Relaxed structures from a DFT study of an adatom of W on the S face on free-standing monolayer WSSe (Janus 2H)

They can include metastable forms and reference structures, such as a clean host or a free molecule. Learned potentials proposed many of the starting structures, and made any amorphous part.

A slab (S81Se81W82, charge +2), relaxed in r2SCAN+rVV10:
244
Lattice="29.1016 0 0 -14.5508 25.2028 0 0 0 19" pbc="T T F"
Se 12.938 1.879 7.545
Se 16.165 1.878 7.546
Se 0 24.265 7.544
Se 0 1.906 7.632
Se 6.476 1.873 7.626
Se 9.709 1.878 7.571
Se 19.393 1.877 7.573
Se 22.626 1.872 7.63
Se 4.847 4.664 7.649
Se 8.085 4.682 7.597
Se 11.32 4.689 7.566
Se 14.551 4.69 7.557
Se 17.782 4.688 7.568
Se 21.017 4.681 7.6
Se 6.464 7.473 7.624
Se 9.701 7.489 7.597
Se 12.935 7.496 7.584
Se 16.167 7.496 7.585
Se 19.4 7.489 7.598
Se 22.638 7.472 7.626
Se -1.615 10.239 7.648
Se 1.615 10.239 7.647
Se -4.849 10.256 7.637
Se 4.849 10.257 7.636
Se 8.087 10.28 7.625
Se 11.322 10.296 7.621
Se 14.551 10.301 7.62
Se 17.78 10.296 7.621
Se 21.015 10.28 7.626
Se -3.236 13.048 7.63
Se 0 13.042 7.628
Se 3.236 13.049 7.63
Se -6.474 13.066 7.637
Se 6.474 13.067 7.637
Se -1.619 15.845 7.609
Se 1.619 15.845 7.61
Se -4.859 15.856 7.627
Se 4.859 15.856 7.628
Se -3.237 18.649 7.598
Se 0 18.646 7.584
Se 3.238 18.65 7.599
Se -6.479 18.66 7.643
Se 6.479 18.66 7.645
Se -4.846 21.454 7.597
Se -1.615 21.452 7.564
Se 1.615 21.453 7.565
Se 4.846 21.454 7.599
Se -6.445 24.261 7.603
Se -3.222 24.265 7.557
Se 3.223 24.265 7.559
Se 6.445 24.261 7.607
Se 3.25 1.831 7.713
Se 25.851 1.83 7.717
Se -1.621 4.624 7.706
Se 1.621 4.625 7.705
Se 24.255 4.664 7.652
Se -3.228 7.443 7.66
Se 0 7.427 7.672
Se 3.227 7.444 7.659
Se 9.712 13.09 7.653
Se 12.94 13.104 7.666
Se 16.161 13.104 7.666
Se 19.389 13.089 7.652
Se -8.1 15.875 7.663
Se 8.1 15.875 7.664
Se 11.339 15.904 7.71
Se 14.551 15.917 7.735
Se 17.763 15.904 7.709
Se -9.724 18.682 7.726
Se 9.724 18.683 7.728
Se -8.084 21.46 7.677
Se 8.084 21.461 7.68
Se -9.669 24.256 7.715
Se 9.669 24.256 7.719
Se 12.966 18.735 7.81
Se 16.135 18.734 7.809
Se -11.325 21.479 7.806
Se 11.324 21.479 7.809
Se -12.832 24.221 7.823
Se 12.832 24.222 7.827
Se 14.55 21.586 8.029
W 12.946 0.007 9.245
W 16.155 0.007 9.246
W 14.551 2.812 9.245
W 6.546 0.013 9.339
W 9.739 0.008 9.273
W 19.362 0.008 9.276
W 22.555 0.012 9.343
W 8.116 2.813 9.294
W 11.334 2.812 9.257
W 17.767 2.812 9.259
W 20.985 2.813 9.298
W 6.486 5.605 9.321
W 9.715 5.612 9.284
W 12.939 5.613 9.266
W 16.162 5.613 9.266
W 19.386 5.612 9.285
W 22.616 5.605 9.323
W 4.855 8.392 9.338
W 8.092 8.405 9.313
W 11.323 8.411 9.298
W 14.551 8.413 9.294
W 17.779 8.411 9.299
W 21.01 8.405 9.314
W 24.247 8.392 9.34
W -3.234 11.187 9.336
W 0 11.184 9.339
W 3.234 11.187 9.336
W 6.468 11.196 9.331
W 9.704 11.206 9.33
W 12.936 11.211 9.334
W 16.166 11.211 9.334
W 19.398 11.206 9.331
W 22.633 11.196 9.331
W -8.081 13.999 9.349
W -4.847 13.992 9.329
W -1.615 13.988 9.32
W 1.615 13.988 9.32
W 4.847 13.992 9.33
W 8.081 13.998 9.349
W -6.457 16.795 9.342
W -3.227 16.792 9.309
W 0 16.791 9.298
W 3.227 16.792 9.31
W 6.457 16.795 9.344
W -4.832 19.596 9.31
W -1.611 19.596 9.278
W 1.61 19.596 9.279
W 4.832 19.596 9.312
W -6.422 22.404 9.322
W -3.212 22.403 9.268
W 0 22.402 9.253
W 3.212 22.403 9.27
W 6.421 22.404 9.325
W 14.553 25.167 9.288
W 1.632 2.749 9.406
W 27.47 2.749 9.408
W 4.891 2.811 9.359
W 24.211 2.811 9.363
W 0 5.573 9.389
W 3.247 5.587 9.371
W 25.855 5.587 9.373
W -1.617 8.38 9.359
W 1.617 8.38 9.359
W 11.318 14.008 9.374
W 14.551 14.011 9.387
W 17.783 14.008 9.374
W -9.691 16.796 9.397
W 9.691 16.796 9.398
W -8.053 19.598 9.379
W 8.053 19.598 9.382
W -9.634 22.396 9.437
W 9.634 22.396 9.441
W 3.351 0.008 9.479
W 25.751 0.007 9.483
W 12.93 16.815 9.452
W 16.172 16.815 9.451
W -11.294 19.607 9.485
W 11.294 19.607 9.487
W 14.551 19.614 9.561
W -12.75 22.447 9.67
W 12.75 22.447 9.673
S 9.747 1.877 10.804
S 12.949 1.872 10.779
S 16.152 1.872 10.78
S 19.354 1.877 10.807
S 8.123 4.675 10.83
S 11.338 4.67 10.799
S 14.55 4.668 10.789
S 17.763 4.67 10.8
S 20.978 4.675 10.832
S 9.717 7.466 10.828
S 12.94 7.463 10.816
S 16.161 7.463 10.817
S 19.384 7.466 10.83
S -1.61 15.864 10.839
S 1.609 15.864 10.839
S -3.208 18.667 10.829
S 0 18.669 10.815
S 3.208 18.667 10.83
S -4.794 21.471 10.83
S -1.6 21.473 10.797
S 1.599 21.473 10.798
S 4.793 21.471 10.833
S -6.373 24.28 10.842
S -3.194 24.276 10.792
S -0.001 24.275 10.778
S 3.193 24.276 10.795
S 6.372 24.28 10.845
S 0.001 1.752 10.902
S 3.314 1.919 10.936
S 6.543 1.89 10.861
S 22.559 1.89 10.865
S 25.789 1.919 10.939
S -1.629 4.644 10.912
S 1.63 4.644 10.911
S 4.896 4.682 10.881
S 24.206 4.682 10.884
S -3.247 7.464 10.887
S 0 7.456 10.899
S 3.247 7.463 10.886
S 6.49 7.468 10.854
S 22.612 7.468 10.856
S -4.856 10.261 10.866
S -1.618 10.26 10.874
S 1.619 10.26 10.874
S 4.856 10.261 10.865
S 8.09 10.261 10.855
S 11.32 10.258 10.851
S 14.551 10.257 10.851
S 17.781 10.259 10.851
S 21.012 10.261 10.856
S -6.458 13.058 10.866
S -3.229 13.061 10.858
S 0 13.062 10.856
S 3.228 13.06 10.858
S 6.458 13.057 10.867
S 9.692 13.055 10.881
S 12.93 13.052 10.896
S 16.172 13.052 10.895
S 19.41 13.055 10.881
S 11.294 15.847 10.938
S 17.808 15.847 10.937
S -8.053 15.852 10.892
S -4.829 15.861 10.857
S 4.829 15.86 10.857
S 8.053 15.851 10.894
S -9.634 18.643 10.945
S 9.635 18.642 10.947
S -6.416 18.66 10.874
S 6.416 18.659 10.877
S -7.976 21.464 10.909
S 7.976 21.463 10.912
S -9.505 24.286 10.937
S 9.504 24.286 10.941
S 14.551 15.846 10.958
S 12.901 18.645 11.028
S 16.202 18.645 11.028
S -11.142 21.417 11.064
S 11.142 21.417 11.067
S 14.552 21.422 11.24
W 14.55 23.764 11.303
S -12.327 24.262 11.451
S 12.326 24.262 11.456

A slab (S36Se36W37, charge +1, net moment 1 μB), relaxed in rev-vdW-DF2:
109
Lattice="19.4273 0 0 -9.7137 16.8245 0 0 0 19" pbc="T T F"
Se 0 2.05 7.515
Se 3.274 1.843 7.72
Se 16.154 1.843 7.72
Se 6.49 1.9 7.682
Se 9.714 1.903 7.671
Se 12.937 1.9 7.682
Se -1.642 4.667 7.743
Se 1.642 4.667 7.743
Se 4.87 4.697 7.732
Se 8.103 4.725 7.723
Se 11.324 4.725 7.723
Se 14.558 4.697 7.732
Se 0 7.449 7.739
Se -1.623 10.249 7.727
Se 1.623 10.25 7.727
Se -3.232 13.056 7.712
Se 0 13.05 7.683
Se 3.232 13.056 7.713
Se -7.939 15.812 7.709
Se 7.94 15.812 7.709
Se -4.808 15.874 7.73
Se -1.599 15.877 7.653
Se 1.6 15.877 7.653
Se 4.809 15.874 7.73
Se -3.25 7.471 7.751
Se 3.25 7.471 7.751
Se 6.501 7.521 7.775
Se 9.714 7.542 7.792
Se 12.927 7.521 7.775
Se -4.875 10.277 7.774
Se 4.875 10.277 7.774
Se -6.475 13.076 7.814
Se 6.475 13.076 7.814
Se 8.141 10.357 7.855
Se 11.286 10.357 7.855
Se 9.714 13.219 8.013
W 0 0.057 9.025
W 6.545 0.015 9.388
W 9.714 0.009 9.37
W 12.882 0.015 9.388
W 1.632 2.739 9.406
W 17.795 2.739 9.406
W 4.882 2.811 9.427
W 8.106 2.826 9.405
W 11.321 2.826 9.406
W 14.545 2.811 9.428
W 0 11.198 9.427
W -1.597 14.015 9.396
W 1.597 14.015 9.396
W 0 5.575 9.45
W 3.249 5.597 9.462
W 6.486 5.623 9.459
W 9.714 5.634 9.462
W 12.941 5.623 9.459
W 16.179 5.597 9.462
W -4.851 8.406 9.484
W -1.615 8.39 9.456
W 1.615 8.39 9.456
W 4.852 8.406 9.484
W 8.097 8.445 9.526
W 11.33 8.445 9.526
W -6.454 11.215 9.531
W -3.216 11.205 9.454
W 3.216 11.205 9.454
W 6.454 11.215 9.531
W -4.791 14.004 9.467
W 4.791 14.004 9.467
W -6.389 16.81 9.487
W 6.389 16.81 9.487
W 9.714 11.283 9.618
W -7.909 14.094 9.662
W 7.909 14.094 9.662
S 0 1.614 10.875
S 6.512 1.874 10.949
S 9.714 1.869 10.933
S 12.915 1.874 10.949
S 0 13.083 10.949
S -1.574 15.893 10.929
S 1.574 15.893 10.929
S 3.271 1.88 10.972
S 16.156 1.88 10.973
S -1.617 4.606 10.969
S 1.618 4.606 10.969
S 4.874 4.663 10.992
S 8.102 4.667 10.985
S 11.325 4.667 10.985
S 14.554 4.663 10.992
S 0 7.443 10.996
S -3.224 7.456 11.01
S 3.224 7.456 11.01
S 6.467 7.471 11.03
S 9.714 7.475 11.047
S 12.96 7.471 11.031
S -4.806 10.264 11.03
S -1.599 10.267 10.989
S 1.599 10.267 10.989
S 4.806 10.264 11.03
S -3.163 13.08 10.986
S 3.163 13.08 10.986
S -4.684 15.907 10.965
S 4.684 15.907 10.965
S 8.074 10.301 11.1
S 11.353 10.301 11.1
S -6.318 13.033 11.092
S 6.318 13.032 11.092
W 9.714 15.83 11.145
S 9.714 13.28 11.212
S -7.429 15.745 11.485
S 7.428 15.745 11.485

A slab (S81Se81W82, charge +1, net moment 1 μB), relaxed in r2SCAN+rVV10:
244
Lattice="29.1016 0 0 -14.5508 25.2028 0 0 0 19" pbc="T T F"
Se 0 2.035 7.533
Se 9.718 1.883 7.648
Se 12.941 1.884 7.635
Se 16.161 1.884 7.635
Se 19.384 1.883 7.649
Se -1.61 21.447 7.643
Se 1.611 21.447 7.643
Se -3.212 24.264 7.633
Se 0 24.266 7.626
Se 3.213 24.264 7.633
Se 3.274 1.832 7.73
Se 25.827 1.832 7.731
Se 6.49 1.881 7.679
Se 22.612 1.881 7.68
Se -1.636 4.652 7.749
Se 1.636 4.652 7.749
Se 4.856 4.673 7.718
Se 8.093 4.691 7.683
Se 11.324 4.697 7.664
Se 14.551 4.699 7.659
Se 17.778 4.697 7.665
Se 21.009 4.691 7.684
Se 24.246 4.673 7.718
Se 0 7.437 7.746
Se -3.234 7.454 7.741
Se 3.234 7.454 7.741
Se 6.47 7.479 7.719
Se 9.706 7.497 7.702
Se 12.937 7.505 7.696
Se 16.165 7.505 7.696
Se 19.395 7.497 7.703
Se 22.632 7.479 7.719
Se -1.617 10.241 7.738
Se 1.617 10.241 7.738
Se -4.853 10.259 7.734
Se 4.853 10.259 7.734
Se 8.092 10.285 7.732
Se 11.326 10.304 7.735
Se 14.551 10.31 7.739
Se 17.776 10.304 7.736
Se 21.01 10.285 7.732
Se -3.237 13.045 7.725
Se 0 13.039 7.72
Se 3.237 13.045 7.724
Se -6.477 13.065 7.738
Se 6.477 13.065 7.737
Se -4.857 15.848 7.717
Se -1.618 15.839 7.698
Se 1.618 15.839 7.698
Se 4.857 15.848 7.717
Se -6.471 18.649 7.718
Se -3.232 18.641 7.679
Se 0 18.639 7.667
Se 3.232 18.641 7.679
Se 6.471 18.649 7.718
Se -8.066 21.446 7.724
Se -4.834 21.445 7.665
Se 4.834 21.445 7.666
Se 8.066 21.446 7.724
Se -12.769 24.189 7.743
Se -9.638 24.25 7.746
Se 9.638 24.25 7.746
Se 12.77 24.188 7.744
Se -6.423 24.256 7.657
Se 6.423 24.256 7.657
Se 9.718 13.094 7.761
Se 12.944 13.112 7.783
Se 16.158 13.112 7.783
Se 19.383 13.094 7.761
Se -8.101 15.869 7.756
Se 8.101 15.869 7.756
Se 11.347 15.909 7.812
Se 14.551 15.926 7.843
Se 17.754 15.91 7.812
Se -9.719 18.67 7.794
Se 9.719 18.67 7.794
Se -11.31 21.46 7.842
Se 11.31 21.459 7.842
Se 12.982 18.741 7.894
Se 16.12 18.741 7.894
Se 14.551 21.597 8.047
W 0.001 0.047 9.029
W 9.744 0.005 9.342
W 12.948 0.006 9.328
W 16.154 0.006 9.328
W 19.357 0.005 9.342
W 11.335 2.813 9.345
W 14.551 2.813 9.34
W 17.767 2.813 9.346
W -3.209 22.4 9.343
W 0 22.399 9.334
W 3.209 22.4 9.343
W 6.561 0.011 9.378
W 22.541 0.011 9.378
W 1.638 2.732 9.401
W 27.464 2.732 9.401
W 4.888 2.802 9.408
W 8.117 2.812 9.367
W 20.985 2.812 9.367
W 24.213 2.802 9.409
W 0 5.565 9.439
W 3.25 5.585 9.438
W 6.486 5.603 9.405
W 9.715 5.613 9.381
W 12.94 5.616 9.37
W 16.162 5.616 9.371
W 19.386 5.613 9.381
W 22.616 5.602 9.405
W 25.851 5.585 9.438
W -1.617 8.377 9.441
W 1.617 8.377 9.441
W 4.855 8.392 9.431
W 8.092 8.407 9.416
W 11.323 8.415 9.409
W 14.551 8.418 9.408
W 17.779 8.416 9.409
W 21.01 8.407 9.416
W 24.247 8.392 9.431
W -3.233 11.185 9.431
W 0 11.181 9.43
W 3.233 11.185 9.431
W 6.468 11.197 9.433
W 9.704 11.211 9.441
W 19.398 11.211 9.441
W 22.634 11.197 9.433
W -8.08 14.001 9.45
W -4.846 13.99 9.425
W -1.615 13.985 9.412
W 1.615 13.985 9.412
W 4.846 13.99 9.424
W 8.08 14.001 9.45
W -6.454 16.794 9.428
W -3.225 16.789 9.396
W 0 16.787 9.385
W 3.225 16.789 9.396
W 6.454 16.794 9.428
W -8.047 19.597 9.443
W -4.827 19.592 9.384
W -1.609 19.592 9.36
W 1.609 19.592 9.36
W 4.827 19.592 9.385
W 8.047 19.597 9.443
W -6.416 22.399 9.379
W 6.416 22.399 9.379
W 12.936 11.219 9.451
W 16.166 11.22 9.451
W 11.319 14.02 9.484
W 14.551 14.025 9.503
W 17.782 14.02 9.484
W -9.688 16.802 9.486
W 9.688 16.802 9.485
W -11.288 19.604 9.542
W 11.288 19.604 9.542
W -9.618 22.388 9.468
W 9.618 22.388 9.468
W -11.209 25.192 9.489
W 11.209 25.192 9.489
W 12.934 16.836 9.551
W 16.168 16.837 9.551
W 14.551 19.671 9.639
W -12.744 22.475 9.671
W 12.743 22.474 9.671
S 0 1.609 10.856
S 6.531 1.877 10.914
S 9.74 1.869 10.88
S 12.947 1.867 10.867
S 16.155 1.867 10.867
S 19.361 1.869 10.88
S 22.57 1.876 10.915
S -1.623 4.603 10.944
S 1.623 4.603 10.944
S 4.886 4.661 10.948
S 8.117 4.665 10.914
S 11.335 4.665 10.895
S 14.551 4.665 10.89
S 17.767 4.665 10.895
S 20.985 4.665 10.915
S 24.215 4.661 10.949
S 6.484 7.459 10.947
S 9.714 7.463 10.932
S 12.938 7.463 10.926
S 16.163 7.463 10.926
S 19.388 7.463 10.932
S 22.617 7.459 10.948
S 0 13.058 10.948
S -4.827 15.863 10.946
S -1.609 15.864 10.928
S 1.609 15.864 10.928
S 4.827 15.863 10.946
S -6.415 18.666 10.949
S -3.208 18.668 10.91
S 0 18.668 10.898
S 3.208 18.668 10.91
S 6.415 18.666 10.949
S -4.796 21.471 10.899
S -1.6 21.471 10.876
S 1.6 21.471 10.876
S 4.796 21.471 10.899
S -6.377 24.275 10.897
S -3.196 24.272 10.868
S 0 24.271 10.86
S 3.196 24.272 10.869
S 6.377 24.275 10.898
S 3.285 1.884 10.953
S 25.817 1.884 10.953
S 0 7.433 10.971
S -3.242 7.45 10.968
S 3.242 7.45 10.968
S -4.852 10.257 10.962
S -1.616 10.251 10.964
S 1.617 10.251 10.964
S 4.852 10.257 10.962
S 8.086 10.262 10.96
S 11.318 10.263 10.964
S 14.551 10.263 10.967
S 17.784 10.263 10.964
S 21.015 10.262 10.96
S -6.455 13.061 10.966
S -3.226 13.059 10.953
S 3.226 13.059 10.952
S 6.455 13.06 10.966
S 9.69 13.065 10.987
S 12.929 13.066 11.01
S 16.173 13.066 11.01
S 19.412 13.065 10.988
S -8.05 15.862 10.985
S 8.05 15.862 10.985
S 11.293 15.871 11.036
S 17.809 15.871 11.036
S -9.63 18.659 11.018
S 9.63 18.659 11.017
S -7.977 21.469 10.964
S 7.977 21.469 10.964
S -9.503 24.289 10.953
S 9.503 24.289 10.953
S 14.551 15.873 11.065
S 12.906 18.696 11.107
S 16.196 18.697 11.107
S -11.145 21.422 11.084
S 11.145 21.421 11.084
W 14.551 24.221 11.142
S 14.551 21.675 11.221
S -12.269 24.136 11.467
S 12.269 24.135 11.467

A slab (S36Se36W37), relaxed in rev-vdW-DF2:
109
Lattice="19.4273 0 0 -9.7137 16.8245 0 0 0 19" pbc="T T F"
Se 0 2.097 7.501
Se 6.492 1.897 7.725
Se 9.714 1.903 7.716
Se 12.936 1.897 7.725
Se 0 13.05 7.72
Se -1.599 15.877 7.697
Se 1.599 15.877 7.697
Se 3.279 1.837 7.752
Se 16.149 1.836 7.753
Se -1.649 4.68 7.764
Se 1.649 4.68 7.764
Se 4.874 4.698 7.767
Se 8.105 4.726 7.767
Se 11.323 4.726 7.767
Se 14.554 4.698 7.767
Se -3.252 7.475 7.783
Se 0 7.456 7.765
Se 3.252 7.475 7.783
Se 6.504 7.525 7.817
Se 9.714 7.548 7.839
Se 12.924 7.525 7.817
Se -4.874 10.277 7.817
Se -1.623 10.251 7.762
Se 1.623 10.251 7.762
Se 4.874 10.277 7.817
Se -3.229 13.056 7.755
Se 3.229 13.056 7.755
Se -7.938 15.806 7.778
Se 7.938 15.806 7.78
Se -4.806 15.869 7.776
Se 4.807 15.869 7.777
Se 8.143 10.367 7.909
Se 11.285 10.367 7.909
Se -6.47 13.071 7.863
Se 6.47 13.071 7.863
Se 9.713 13.251 8.094
W 0.001 0.123 9.038
W 6.547 0.012 9.431
W 9.714 0.008 9.413
W 12.88 0.012 9.432
W 1.624 2.751 9.417
W 8.105 2.826 9.448
W 11.322 2.826 9.448
W 17.804 2.751 9.418
W -1.593 14.01 9.437
W 1.593 14.01 9.437
W 4.88 2.814 9.462
W 14.548 2.814 9.462
W 0 5.581 9.471
W 3.25 5.602 9.491
W 6.486 5.625 9.498
W 9.714 5.636 9.506
W 12.942 5.625 9.498
W 16.177 5.602 9.492
W -4.847 8.404 9.523
W -1.614 8.39 9.488
W 1.614 8.39 9.487
W 4.847 8.404 9.523
W -3.21 11.201 9.493
W 0 11.196 9.463
W 3.21 11.201 9.493
W -4.78 13.993 9.517
W 4.78 13.992 9.517
W -6.376 16.813 9.534
W 6.376 16.812 9.535
W 8.096 8.448 9.571
W 11.332 8.448 9.571
W -6.441 11.21 9.581
W 6.441 11.21 9.581
W 9.714 11.295 9.672
W -7.86 14.074 9.745
W 7.859 14.073 9.746
S 0 1.628 10.899
S 3.259 1.89 11.001
S 6.507 1.876 10.988
S 9.714 1.869 10.975
S 12.921 1.876 10.988
S 16.169 1.89 11.002
S -1.614 4.609 10.99
S 1.615 4.609 10.99
S 4.869 4.665 11.026
S 8.1 4.669 11.025
S 11.327 4.669 11.026
S 14.559 4.665 11.026
S 0 7.44 11.025
S -3.218 7.455 11.045
S 3.218 7.454 11.045
S -1.594 10.261 11.025
S 1.594 10.261 11.025
S -3.148 13.073 11.03
S 0 13.077 10.99
S 3.148 13.072 11.03
S -4.678 15.903 11.012
S -1.573 15.89 10.971
S 1.572 15.89 10.971
S 4.678 15.902 11.012
S 6.463 7.471 11.071
S 9.714 7.478 11.09
S 12.964 7.471 11.071
S -4.793 10.254 11.073
S 4.793 10.254 11.073
S 8.07 10.303 11.148
S 11.357 10.303 11.148
W 9.713 15.817 11.098
S -6.275 13.006 11.163
S 6.275 13.005 11.163
S 9.714 13.281 11.257
S -7.429 15.727 11.498
S 7.429 15.726 11.499

A slab (S81Se81W82), relaxed in r2SCAN+rVV10:
244
Lattice="29.1016 0 0 -14.5508 25.2028 0 0 0 19" pbc="T T F"
Se 0 2.084 7.52
Se 6.491 1.878 7.723
Se 9.718 1.883 7.695
Se 12.941 1.884 7.682
Se 16.161 1.884 7.682
Se 19.383 1.882 7.694
Se 22.611 1.877 7.723
Se 8.094 4.691 7.728
Se 11.325 4.698 7.713
Se 14.551 4.7 7.708
Se 17.777 4.698 7.712
Se 21.008 4.691 7.728
Se 12.937 7.507 7.747
Se 16.164 7.507 7.747
Se -1.617 15.837 7.741
Se 1.617 15.837 7.741
Se -3.23 18.638 7.722
Se 0 18.637 7.71
Se 3.23 18.638 7.722
Se -4.829 21.442 7.709
Se -1.609 21.446 7.686
Se 1.609 21.446 7.686
Se 4.829 21.442 7.709
Se -6.421 24.254 7.702
Se -3.211 24.264 7.678
Se 0 24.266 7.671
Se 3.211 24.264 7.677
Se 6.421 24.254 7.702
Se 3.278 1.827 7.763
Se 25.824 1.827 7.763
Se -1.642 4.667 7.773
Se 1.642 4.668 7.773
Se 4.859 4.674 7.755
Se 24.243 4.674 7.755
Se 0 7.448 7.777
Se -3.236 7.462 7.777
Se 3.237 7.462 7.777
Se 6.472 7.481 7.763
Se 9.708 7.499 7.751
Se 19.394 7.499 7.75
Se 22.63 7.481 7.762
Se -1.617 10.246 7.777
Se 1.617 10.246 7.777
Se -4.854 10.262 7.777
Se 4.855 10.262 7.777
Se 8.094 10.287 7.779
Se 11.327 10.306 7.787
Se 14.551 10.313 7.791
Se 17.775 10.306 7.786
Se 21.008 10.287 7.779
Se -3.237 13.046 7.768
Se 0 13.04 7.762
Se 3.237 13.046 7.768
Se -6.477 13.065 7.784
Se 6.477 13.065 7.784
Se 9.719 13.095 7.812
Se 12.945 13.116 7.836
Se 16.157 13.116 7.836
Se 19.382 13.096 7.811
Se -4.855 15.847 7.762
Se 4.855 15.847 7.762
Se -8.098 15.867 7.803
Se 8.098 15.867 7.803
Se -6.466 18.645 7.763
Se 6.466 18.645 7.763
Se -9.714 18.666 7.845
Se 9.714 18.665 7.845
Se -8.059 21.442 7.772
Se 8.059 21.442 7.771
Se -12.767 24.181 7.812
Se -9.634 24.243 7.793
Se 9.634 24.243 7.792
Se 12.766 24.181 7.811
Se 11.348 15.913 7.864
Se 14.551 15.932 7.898
Se 17.754 15.913 7.864
Se -11.302 21.452 7.895
Se 11.302 21.452 7.894
Se 12.982 18.75 7.953
Se 16.12 18.75 7.953
Se 14.551 21.627 8.125
W -0.001 0.111 9.039
W 6.564 0.007 9.423
W 9.747 0.004 9.387
W 12.948 0.005 9.373
W 16.153 0.005 9.373
W 19.355 0.004 9.387
W 22.538 0.007 9.423
W 1.629 2.745 9.414
W 27.473 2.744 9.414
W 4.885 2.805 9.444
W 8.116 2.812 9.411
W 11.335 2.812 9.392
W 14.551 2.813 9.387
W 17.767 2.812 9.392
W 20.986 2.812 9.411
W 24.217 2.805 9.444
W 6.485 5.604 9.446
W 9.715 5.613 9.427
W 12.939 5.616 9.419
W 16.162 5.616 9.419
W 19.387 5.613 9.427
W 22.617 5.604 9.446
W -3.222 16.787 9.439
W 0 16.786 9.428
W 3.222 16.787 9.439
W -4.822 19.589 9.429
W -1.607 19.59 9.403
W 1.607 19.59 9.403
W 4.822 19.589 9.429
W -6.407 22.395 9.424
W -3.205 22.397 9.387
W 0 22.398 9.377
W 3.205 22.397 9.386
W 6.407 22.395 9.424
W 0 5.574 9.464
W 3.252 5.593 9.471
W 25.849 5.593 9.471
W -1.617 8.381 9.477
W 1.617 8.381 9.477
W 4.855 8.395 9.472
W 8.091 8.408 9.462
W 11.323 8.417 9.459
W 14.551 8.42 9.459
W 17.779 8.417 9.459
W 21.01 8.408 9.462
W 24.247 8.395 9.472
W -6.467 11.198 9.478
W -3.232 11.187 9.473
W 0 11.183 9.471
W 3.233 11.187 9.473
W 6.467 11.198 9.479
W 9.703 11.212 9.49
W 12.936 11.222 9.503
W 16.166 11.222 9.503
W 19.398 11.212 9.49
W -8.077 14 9.498
W -4.844 13.989 9.469
W -1.614 13.985 9.455
W 1.614 13.985 9.455
W 4.844 13.989 9.469
W 8.077 14 9.498
W 11.318 14.022 9.535
W 17.784 14.022 9.535
W -9.681 16.798 9.535
W -6.449 16.79 9.474
W 6.449 16.79 9.474
W 9.681 16.798 9.535
W -8.037 19.592 9.491
W 8.037 19.592 9.49
W -9.604 22.377 9.52
W 9.604 22.377 9.519
W -11.194 25.194 9.534
W 11.194 25.194 9.534
W 14.551 14.029 9.556
W 12.931 16.84 9.605
W 16.17 16.84 9.605
W -11.273 19.599 9.597
W 11.273 19.599 9.596
W 14.551 19.684 9.695
W -12.696 22.455 9.757
W 12.696 22.456 9.755
S 0 1.621 10.878
S 9.739 1.868 10.925
S 12.947 1.866 10.913
S 16.155 1.866 10.913
S 19.363 1.868 10.925
S 11.333 4.664 10.942
S 14.551 4.664 10.938
S 17.769 4.664 10.942
S 0 18.666 10.942
S -4.789 21.468 10.944
S -1.598 21.468 10.92
S 1.598 21.468 10.92
S 4.789 21.468 10.944
S -6.374 24.273 10.942
S -3.195 24.27 10.913
S 0 24.269 10.905
S 3.195 24.27 10.913
S 6.374 24.273 10.942
S 3.271 1.892 10.983
S 6.525 1.877 10.955
S 22.576 1.877 10.955
S 25.831 1.892 10.983
S -1.621 4.607 10.968
S 1.62 4.607 10.968
S 4.882 4.663 10.985
S 8.114 4.665 10.958
S 20.988 4.665 10.958
S 24.22 4.663 10.985
S 0 7.435 11.004
S -3.239 7.453 11.005
S 3.239 7.453 11.005
S 6.481 7.459 10.99
S 9.712 7.463 10.979
S 12.938 7.463 10.976
S 16.164 7.463 10.976
S 19.39 7.463 10.979
S 22.62 7.459 10.99
S -4.85 10.258 11.005
S -1.615 10.252 11.004
S 1.615 10.252 11.004
S 4.85 10.258 11.005
S 8.084 10.262 11.007
S 11.317 10.264 11.014
S 14.551 10.265 11.018
S 17.785 10.264 11.014
S 21.018 10.262 11.007
S -6.451 13.06 11.012
S -3.224 13.058 10.996
S 0 13.058 10.991
S 3.224 13.058 10.997
S 6.451 13.06 11.013
S 9.687 13.066 11.037
S 19.415 13.066 11.037
S -8.042 15.859 11.033
S -4.822 15.861 10.992
S -1.607 15.862 10.972
S 1.607 15.862 10.972
S 4.822 15.861 10.992
S 8.043 15.859 11.033
S -6.406 18.662 10.996
S -3.204 18.665 10.955
S 3.204 18.665 10.955
S 6.406 18.662 10.996
S -7.961 21.463 11.012
S 7.961 21.463 11.012
S -9.497 24.286 11.001
S 9.497 24.285 11
S 12.928 13.068 11.061
S 16.174 13.068 11.061
S 11.289 15.873 11.087
S 14.551 15.878 11.118
S 17.813 15.873 11.087
S -9.616 18.65 11.069
S 9.616 18.65 11.068
W 14.551 24.2 11.091
S 12.902 18.7 11.16
S 16.199 18.7 11.16
S -11.103 21.398 11.157
S 11.103 21.399 11.156
S 14.55 21.673 11.267
S -12.27 24.118 11.48
S 12.27 24.118 11.48
